Relaxed structures from a DFT study of Ga on Si's site at the 90° Shockley partial in Si (Fd-3m)

They can include metastable forms and reference structures, such as a clean host or a free molecule. Learned potentials proposed many of the starting structures, and made any amorphous part.

The defect in the dipole's cell (GaSi575), relaxed in r2SCAN:
576
Lattice="18.8602 -18.9094 0.0129 21.0645 18.9094 -0.0214 0 0 15.3992" pbc="T T T"
Si 19.64 -16.148 0.018
Si 21.83 -15.348 0.019
Si 15.069 -12.996 0.013
Si 21.737 -12.989 0.013
Si 17.29 -12.202 0.016
Si 23.923 -12.161 0.012
Si 10.547 -9.868 0.013
Si 17.261 -9.836 0.012
Si 23.899 -9.819 0.008
Si 19.487 -9.052 0.011
Si 19.52 -6.69 0.011
Si 26.128 -6.698 0.001
Si 8.259 -5.883 0.01
Si 15.068 -5.898 0.005
Si 21.747 -5.901 0.008
Si 28.341 -5.931 0.023
Si 28.384 -3.586 0.03
Si 15.168 -3.531 0.004
Si 21.855 -3.54 0.008
Si 3.68 -2.756 0.02
Si 17.441 -2.757 0.005
Si 24.089 -2.751 0
Si 17.738 -0.407 0.013
Si 1.081 0.397 0.03
Si 19.975 0.396 -0.005
Si 20.254 2.748 0.009
Si 34.03 2.711 0.016
Si 7.34 2.79 0.001
Si 13.744 2.893 0.016
Si 29.35 3.423 0.043
Si 22.501 3.541 0.008
Si 36.235 3.549 0.011
Si 15.953 3.604 0.007
Si 29.36 5.825 0.01
Si 16.017 5.94 0.009
Si 22.621 5.902 0.004
Si 31.606 6.64 -0.006
Si 18.228 6.709 0.003
Si 24.868 6.672 -0.001
Si 24.894 9.043 0.002
Si 11.644 9.062 -0.009
Si 18.25 9.056 0.005
Si 13.85 9.825 0.025
Si 20.458 9.848 -0.002
Si 27.126 9.838 0.017
Si 20.423 12.205 -0.003
Si 27.101 12.211 0.005
Si 16.022 12.94 -0.009
Si 22.632 12.994 -0.005
Si 22.535 15.355 -0.007
Si 18.105 16.135 -0.009
Si 3.346 -0.397 0.081
Si 7.63 0.427 0.072
Si 13.827 12.159 0.057
Si 30.598 -2.859 0.162
Si 13.349 0.611 0.263
Si 31.14 -0.619 0.67
Si 11.135 0.615 1.254
Si 33.343 -0.607 1.668
Si 11.719 -3.427 1.806
Si 10.578 2.866 1.76
Si 16.332 -16.144 1.946
Si 18.532 -15.344 1.947
Si 18.422 -12.986 1.938
Si 25.024 -12.958 1.923
Si 13.894 -12.257 1.937
Si 20.63 -12.197 1.937
Si 13.891 -9.864 1.928
Si 20.598 -9.839 1.933
Si 27.188 -9.819 1.907
Si 16.131 -9.063 1.939
Si 29.406 -9.095 1.927
Si 9.43 -9.044 1.941
Si 22.806 -9.041 1.934
Si 29.402 -6.776 1.933
Si 16.166 -6.686 1.94
Si 22.836 -6.689 1.932
Si 9.434 -6.639 1.93
Si 18.413 -5.907 1.937
Si 25.051 -5.907 1.926
Si 11.686 -5.826 1.868
Si 25.143 -3.554 1.927
Si 18.519 -3.542 1.94
Si 33.749 -2.898 1.931
Si 20.77 -2.751 1.93
Si 14.056 -2.702 1.908
Si 21.049 -0.398 1.912
Si 27.615 -0.425 1.879
Si 23.321 0.39 1.861
Si 37.711 0.404 1.918
Si 23.624 2.741 1.916
Si 4.078 2.762 1.933
Si 16.965 2.755 1.938
Si 32.732 3.384 1.927
Si 19.189 3.545 1.935
Si 25.921 3.487 1.907
Si 6.23 3.608 1.905
Si 12.711 3.729 1.921
Si 32.718 5.8 1.917
Si 19.299 5.901 1.93
Si 25.991 5.865 1.917
Si 12.735 6.036 1.931
Si 14.951 6.737 1.934
Si 21.524 6.696 1.927
Si 8.343 6.768 1.863
Si 28.266 9.027 1.935
Si 14.955 9.065 1.945
Si 21.557 9.057 1.927
Si 17.155 9.846 1.93
Si 23.782 9.844 1.925
Si 17.118 12.19 1.929
Si 23.756 12.21 1.924
Si 19.311 12.988 1.923
Si 25.978 13.012 1.929
Si 19.21 15.341 1.916
Si 21.397 16.143 1.917
Si 21.081 18.503 1.927
Si 31.596 -6.015 2.023
Si 4.832 -3.532 1.95
Si 27.359 -2.783 1.957
Si 7.058 -2.706 1.956
Si 14.529 -0.374 2.01
Si 4.479 0.414 2.001
Si 16.746 0.4 1.962
Si 30.379 2.65 2.034
Si 28.254 6.625 1.952
Si 31.576 -3.691 2.093
Si 6.791 -0.34 2.107
Si 29.812 0.34 2.324
Si 11.233 -0.343 3.462
Si 34.253 0.338 3.682
Si 9.47 3.683 3.695
Si 26.091 -9.068 3.839
Si 12.774 -9.034 3.846
Si 12.791 -6.634 3.824
Si 24.077 -2.757 3.848
Si 10.658 -2.65 3.753
Si 24.298 -0.401 3.822
Si 36.565 -0.414 3.787
Si 1.103 0.406 3.849
Si 26.517 0.37 3.774
Si 33.985 2.706 3.827
Si 13.683 2.782 3.827
Si 22.527 3.538 3.843
Si 36.211 3.532 3.835
Si 22.632 5.904 3.847
Si 9.45 6.007 3.765
Si 24.88 6.68 3.841
Si 24.912 9.058 3.844
Si 20.413 12.195 3.849
Si 27.146 12.251 3.846
Si 22.622 12.984 3.846
Si 22.518 15.343 3.842
Si 18.108 16.147 3.839
Si 19.654 -16.143 3.87
Si 21.839 -15.341 3.87
Si 15.063 -13.01 3.858
Si 21.734 -12.989 3.862
Si 17.287 -12.214 3.861
Si 23.927 -12.193 3.857
Si 10.546 -9.874 3.862
Si 17.262 -9.848 3.858
Si 23.891 -9.849 3.855
Si 19.487 -9.06 3.857
Si 19.522 -6.699 3.856
Si 26.094 -6.74 3.85
Si 28.31 -6.038 3.854
Si 15.053 -5.872 3.863
Si 21.746 -5.904 3.855
Si 8.322 -5.805 3.863
Si 28.331 -3.731 3.864
Si 34.816 -3.612 3.883
Si 15.128 -3.494 3.869
Si 21.851 -3.547 3.851
Si 8.31 -3.39 3.854
Si 3.655 -2.763 3.865
Si 17.421 -2.744 3.866
Si 3.334 -0.403 3.871
Si 17.725 -0.393 3.921
Si 13.429 0.424 3.901
Si 19.996 0.395 3.871
Si 20.275 2.749 3.854
Si 26.987 2.7 3.875
Si 7.296 2.893 3.857
Si 15.898 3.553 3.857
Si 29.354 5.82 3.913
Si 15.994 5.905 3.859
Si 31.607 6.63 3.853
Si 18.209 6.687 3.853
Si 11.643 6.772 3.852
Si 18.238 9.039 3.852
Si 11.639 9.092 3.859
Si 13.859 9.812 3.879
Si 20.446 9.838 3.852
Si 27.152 9.858 3.853
Si 13.843 12.134 3.911
Si 16.021 12.955 3.864
Si 30.466 -2.87 4.026
Si 29.327 3.419 3.979
Si 7.702 0.603 4.123
Si 29.908 -0.618 4.532
Si 9.906 0.606 5.123
Si 27.693 -0.612 5.525
Si 10.446 2.85 5.628
Si 11.709 -3.436 5.738
Si 33.411 -0.429 5.716
Si 37.697 0.396 5.707
Si 8.358 6.749 5.715
Si 21.101 18.511 5.744
Si 16.306 -16.152 5.783
Si 18.513 -15.356 5.79
Si 18.412 -12.995 5.789
Si 25.023 -12.943 5.796
Si 13.937 -12.209 5.783
Si 20.622 -12.207 5.788
Si 20.587 -9.85 5.786
Si 13.913 -9.832 5.77
Si 27.195 -9.828 5.76
Si 9.429 -9.05 5.789
Si 22.796 -9.059 5.779
Si 29.401 -9.065 5.795
Si 16.148 -9.049 5.781
Si 16.18 -6.681 5.778
Si 22.818 -6.711 5.782
Si 29.398 -6.742 5.803
Si 9.433 -6.648 5.785
Si 31.604 -6.004 5.842
Si 18.424 -5.906 5.78
Si 25.028 -5.942 5.775
Si 11.68 -5.834 5.762
Si 25.09 -3.606 5.779
Si 4.817 -3.549 5.78
Si 18.533 -3.546 5.779
Si 27.3 -2.895 5.769
Si 20.783 -2.751 5.779
Si 33.703 -2.792 5.784
Si 7.028 -2.708 5.77
Si 14.017 -2.697 5.817
Si 21.067 -0.4 5.789
Si 4.318 0.409 5.823
Si 16.587 0.406 5.844
Si 23.306 0.403 5.772
Si 16.953 2.749 5.782
Si 4.081 2.774 5.784
Si 23.603 2.755 5.78
Si 19.186 3.538 5.773
Si 25.879 3.525 5.783
Si 32.859 3.504 5.786
Si 6.239 3.63 5.801
Si 12.658 3.583 5.754
Si 12.704 5.928 5.763
Si 19.298 5.898 5.776
Si 25.975 5.893 5.779
Si 32.78 5.879 5.776
Si 14.917 6.694 5.785
Si 21.526 6.687 5.772
Si 28.232 6.661 5.812
Si 14.938 9.034 5.801
Si 21.557 9.049 5.773
Si 28.257 9.048 5.786
Si 17.146 9.816 5.778
Si 23.783 9.832 5.771
Si 17.121 12.158 5.775
Si 23.751 12.199 5.768
Si 19.307 12.987 5.772
Si 25.972 12.996 5.768
Si 19.213 15.346 5.767
Si 21.403 16.147 5.767
Si 31.579 -3.683 5.896
Si 6.526 -0.374 5.884
Si 14.265 -0.335 5.946
Si 30.63 2.68 5.883
Si 31.227 0.371 6.179
Si 9.813 -0.374 7.309
Si 26.78 0.335 7.543
Si 10.409 -2.682 7.596
Si 24.456 -0.407 7.641
Si 34.514 0.373 7.604
Si 9.466 3.675 7.588
Si 9.442 5.999 7.642
Si 19.64 -16.147 7.719
Si 21.83 -15.348 7.72
Si 15.07 -12.994 7.715
Si 21.737 -12.989 7.714
Si 17.291 -12.201 7.716
Si 23.923 -12.161 7.712
Si 10.547 -9.868 7.717
Si 17.262 -9.835 7.712
Si 23.899 -9.818 7.708
Si 12.783 -9.055 7.697
Si 19.487 -9.051 7.71
Si 26.107 -9.037 7.685
Si 12.813 -6.669 7.674
Si 19.52 -6.69 7.711
Si 26.128 -6.697 7.7
Si 8.26 -5.883 7.709
Si 15.068 -5.897 7.704
Si 21.747 -5.9 7.707
Si 28.34 -5.93 7.722
Si 28.385 -3.585 7.732
Si 34.804 -3.631 7.687
Si 8.185 -3.51 7.698
Si 15.168 -3.531 7.703
Si 21.855 -3.54 7.708
Si 3.68 -2.756 7.72
Si 17.441 -2.757 7.703
Si 24.089 -2.751 7.701
Si 17.738 -0.407 7.711
Si 36.722 -0.409 7.664
Si 1.081 0.398 7.731
Si 19.975 0.397 7.692
Si 20.255 2.748 7.702
Si 27.028 2.698 7.674
Si 34.029 2.712 7.711
Si 7.341 2.791 7.702
Si 13.745 2.894 7.716
Si 29.346 3.423 7.744
Si 22.502 3.542 7.7
Si 36.234 3.55 7.697
Si 15.954 3.604 7.706
Si 29.358 5.825 7.727
Si 16.017 5.94 7.71
Si 22.621 5.903 7.702
Si 31.606 6.639 7.702
Si 11.647 6.741 7.683
Si 18.228 6.709 7.703
Si 24.867 6.674 7.709
Si 24.895 9.044 7.701
Si 11.644 9.063 7.691
Si 18.25 9.057 7.705
Si 13.85 9.826 7.726
Si 20.458 9.848 7.699
Si 27.127 9.836 7.71
Si 20.423 12.206 7.697
Si 27.102 12.209 7.698
Si 16.021 12.943 7.69
Si 22.632 12.994 7.695
Si 22.535 15.355 7.693
Si 18.103 16.135 7.69
Si 3.346 -0.397 7.781
Si 7.63 0.428 7.772
Si 13.826 12.159 7.759
Si 30.6 -2.858 7.853
Si 13.349 0.611 7.962
Si 31.128 -0.614 8.364
Si 11.135 0.616 8.954
Si 33.334 -0.602 9.364
Si 11.72 -3.425 9.505
Si 10.578 2.867 9.46
Si 16.32 -16.143 9.642
Si 18.524 -15.345 9.644
Si 18.42 -12.987 9.639
Si 25.024 -12.958 9.623
Si 13.888 -12.258 9.637
Si 20.628 -12.198 9.636
Si 13.892 -9.864 9.629
Si 20.597 -9.84 9.633
Si 27.188 -9.818 9.607
Si 16.13 -9.064 9.638
Si 29.406 -9.093 9.627
Si 9.43 -9.041 9.643
Si 22.806 -9.041 9.634
Si 29.401 -6.772 9.634
Si 16.166 -6.686 9.64
Si 22.835 -6.69 9.632
Si 9.435 -6.637 9.629
Si 18.412 -5.908 9.636
Si 25.051 -5.907 9.625
Si 11.687 -5.824 9.568
Si 25.143 -3.555 9.628
Si 4.832 -3.534 9.648
Si 18.518 -3.543 9.639
Si 33.746 -2.891 9.63
Si 20.768 -2.752 9.629
Si 14.057 -2.701 9.607
Si 21.045 -0.399 9.611
Si 27.616 -0.421 9.591
Si 23.314 0.39 9.562
Si 37.705 0.404 9.617
Si 23.614 2.743 9.609
Si 4.076 2.762 9.634
Si 16.967 2.755 9.636
Si 32.731 3.375 9.614
Si 19.193 3.545 9.632
Si 25.902 3.479 9.623
Si 6.228 3.608 9.605
Si 12.713 3.729 9.62
Si 32.714 5.796 9.626
Si 19.3 5.901 9.629
Si 25.996 5.861 9.621
Si 12.736 6.037 9.631
Si 14.951 6.738 9.635
Si 21.524 6.695 9.627
Si 8.343 6.768 9.562
Si 28.262 9.035 9.628
Si 14.955 9.067 9.646
Si 21.558 9.057 9.626
Si 17.155 9.847 9.629
Si 23.784 9.844 9.625
Si 17.117 12.191 9.628
Si 23.756 12.21 9.623
Si 19.311 12.989 9.623
Si 25.98 13.009 9.626
Si 19.208 15.341 9.616
Si 21.396 16.144 9.616
Si 21.077 18.504 9.626
Si 31.594 -6.006 9.722
Si 27.36 -2.779 9.658
Si 7.058 -2.707 9.656
Si 14.53 -0.373 9.709
Si 4.478 0.414 9.7
Si 16.747 0.4 9.66
Si 30.404 2.653 9.71
Si 28.255 6.642 9.667
Si 31.571 -3.681 9.793
Si 6.79 -0.34 9.806
Si 29.814 0.358 10.017
Si 11.234 -0.343 11.161
Si 34.245 0.34 11.384
Si 9.47 3.683 11.395
Si 26.091 -9.067 11.539
Si 12.779 -9.024 11.545
Si 12.796 -6.627 11.524
Si 24.067 -2.768 11.547
Si 10.659 -2.649 11.453
Si 24.284 -0.419 11.52
Si 36.558 -0.414 11.487
Si 1.101 0.405 11.547
Si 26.485 0.369 11.471
Si 33.974 2.707 11.529
Si 13.685 2.782 11.527
Si 22.523 3.537 11.543
Si 36.201 3.529 11.536
Si 22.633 5.903 11.546
Si 9.45 6.008 11.464
Si 24.881 6.679 11.542
Si 24.913 9.057 11.544
Si 20.414 12.195 11.548
Si 27.146 12.252 11.546
Si 22.622 12.985 11.546
Si 22.517 15.343 11.541
Si 18.106 16.148 11.539
Si 19.646 -16.144 11.569
Si 21.834 -15.342 11.57
Si 15.058 -13.013 11.557
Si 21.733 -12.99 11.562
Si 17.282 -12.216 11.561
Si 23.926 -12.193 11.557
Si 10.556 -9.864 11.561
Si 17.259 -9.85 11.558
Si 23.891 -9.849 11.555
Si 19.484 -9.063 11.557
Si 19.518 -6.702 11.556
Si 26.095 -6.738 11.55
Si 28.31 -6.034 11.555
Si 15.056 -5.867 11.563
Si 21.741 -5.909 11.555
Si 8.322 -5.805 11.563
Si 28.333 -3.725 11.564
Si 21.844 -3.555 11.551
Si 34.814 -3.61 11.581
Si 15.129 -3.491 11.569
Si 8.31 -3.389 11.554
Si 3.655 -2.765 11.564
Si 17.422 -2.742 11.566
Si 3.333 -0.405 11.57
Si 17.725 -0.393 11.621
Si 13.43 0.424 11.6
Si 19.995 0.396 11.571
Si 20.273 2.749 11.554
Si 26.966 2.678 11.57
Si 7.296 2.893 11.556
Si 15.902 3.553 11.556
Si 29.355 5.843 11.612
Si 15.994 5.905 11.559
Si 31.595 6.648 11.552
Si 18.21 6.687 11.552
Si 11.644 6.773 11.552
Si 18.239 9.039 11.55
Si 11.639 9.093 11.559
Si 13.858 9.817 11.578
Si 20.448 9.837 11.551
Si 27.152 9.861 11.554
Si 13.84 12.14 11.61
Si 16.02 12.957 11.562
Si 30.464 -2.853 11.726
Ga 29.319 3.414 11.694
Si 7.702 0.603 11.822
Si 29.911 -0.597 12.233
Si 9.906 0.606 12.822
Si 27.689 -0.606 13.211
Si 10.446 2.85 13.327
Si 11.71 -3.435 13.438
Si 33.413 -0.435 13.421
Si 37.694 0.396 13.406
Si 8.357 6.749 13.414
Si 21.099 18.511 13.444
Si 16.297 -16.153 13.486
Si 18.507 -15.357 13.491
Si 18.409 -12.997 13.489
Si 25.023 -12.943 13.495
Si 13.931 -12.211 13.482
Si 20.62 -12.208 13.488
Si 20.586 -9.851 13.485
Si 13.912 -9.833 13.468
Si 27.195 -9.827 13.46
Si 22.795 -9.06 13.479
Si 29.401 -9.064 13.494
Si 9.428 -9.047 13.486
Si 16.147 -9.05 13.481
Si 16.18 -6.681 13.477
Si 22.817 -6.712 13.481
Si 29.398 -6.741 13.502
Si 9.434 -6.647 13.485
Si 31.603 -5.997 13.543
Si 18.423 -5.907 13.48
Si 25.028 -5.942 13.475
Si 11.681 -5.832 13.462
Si 4.817 -3.55 13.48
Si 25.092 -3.606 13.477
Si 18.532 -3.547 13.479
Si 27.3 -2.889 13.468
Si 20.781 -2.752 13.479
Si 33.706 -2.795 13.487
Si 7.028 -2.709 13.47
Si 14.018 -2.696 13.517
Si 21.064 -0.401 13.49
Si 4.318 0.408 13.522
Si 16.588 0.406 13.544
Si 23.3 0.402 13.469
Si 16.954 2.749 13.484
Si 4.079 2.773 13.482
Si 23.593 2.755 13.487
Si 19.188 3.537 13.476
Si 25.862 3.514 13.465
Si 32.857 3.498 13.501
Si 6.237 3.63 13.5
Si 12.659 3.583 13.454
Si 12.704 5.928 13.462
Si 19.298 5.898 13.476
Si 25.982 5.886 13.474
Si 32.774 5.875 13.467
Si 14.917 6.695 13.484
Si 21.526 6.685 13.472
Si 28.234 6.681 13.498
Si 14.938 9.035 13.499
Si 21.558 9.048 13.473
Si 28.252 9.059 13.495
Si 17.146 9.816 13.476
Si 23.784 9.832 13.471
Si 17.121 12.158 13.473
Si 23.752 12.199 13.468
Si 19.307 12.987 13.471
Si 25.973 12.994 13.47
Si 19.213 15.346 13.466
Si 21.403 16.147 13.467
Si 31.576 -3.673 13.596
Si 6.526 -0.374 13.583
Si 14.266 -0.335 13.646
Si 30.65 2.661 13.601
Si 31.237 0.371 13.896
Si 9.813 -0.374 15.008
Si 26.779 0.336 15.231
Si 10.409 -2.682 15.296
Si 24.456 -0.407 15.336
Si 34.518 0.372 15.306
Si 9.466 3.675 15.286
Si 9.442 5.998 15.341
Si 12.782 -9.055 15.395
Si 26.107 -9.038 15.385
Si 12.813 -6.669 15.373
Si 34.807 -3.635 15.387
Si 8.185 -3.51 15.398
Si 36.725 -0.41 15.366
Si 27.031 2.698 15.353
Si 11.647 6.74 15.382
